Relaxed crystal structures

Sc2AuZn (P4/mmm), relaxed in r2SCAN:
{"group": "P4/mmm", "cell": {"a": 4.731, "c": 3.378}, "sites": [["Sc", "2e", 0, 0.5, 0.5], ["Au", "1a", 0, 0, 0], ["Zn", "1c", 0.5, 0.5, 0]]}

Au4In3Sb (Pmm2), relaxed in r2SCAN:
{"group": "Pmm2", "cell": {"a": 3.936, "b": 4.084, "c": 10.749}, "sites": [["Au", "1a", 0, 0, 0], ["Au", "1b", 0, 0.5, 0.1973], ["Au", "1c", 0.5, 0, 0.5089], ["Au", "1d", 0.5, 0.5, 0.6975], ["In", "1a", 0, 0, 0.7377], ["In", "1b", 0, 0.5, 0.4574], ["In", "1c", 0.5, 0, 0.2481], ["Sb", "1d", 0.5, 0.5, 0.9568]]}

RbAu2In5 (Immm), relaxed in r2SCAN:
{"group": "Immm", "cell": {"a": 4.567, "b": 8.126, "c": 11.293}, "sites": [["Rb", "2a", 0, 0, 0], ["Au", "4j", 0.5, 0, 0.2581], ["In", "2d", 0.5, 0, 0.5], ["In", "8l", 0, 0.1943, 0.3512]]}

Au2InGe (Pmmn), relaxed in r2SCAN:
{"group": "Pmmn", "origin": 2, "cell": {"a": 4.113, "b": 5.667, "c": 7.143}, "sites": [["Au", "4e", 0.25, 0.0005, 0.2314], ["In", "2a", 0.25, 0.25, 0.5777], ["Ge", "2b", 0.25, 0.75, 0.9139]]}

Ca2AuSn (P4/mmm), relaxed in r2SCAN:
{"group": "P4/mmm", "cell": {"a": 3.585, "c": 8.002}, "sites": [["Ca", "2g", 0, 0, 0.2267], ["Au", "1c", 0.5, 0.5, 0], ["Sn", "1d", 0.5, 0.5, 0.5]]}
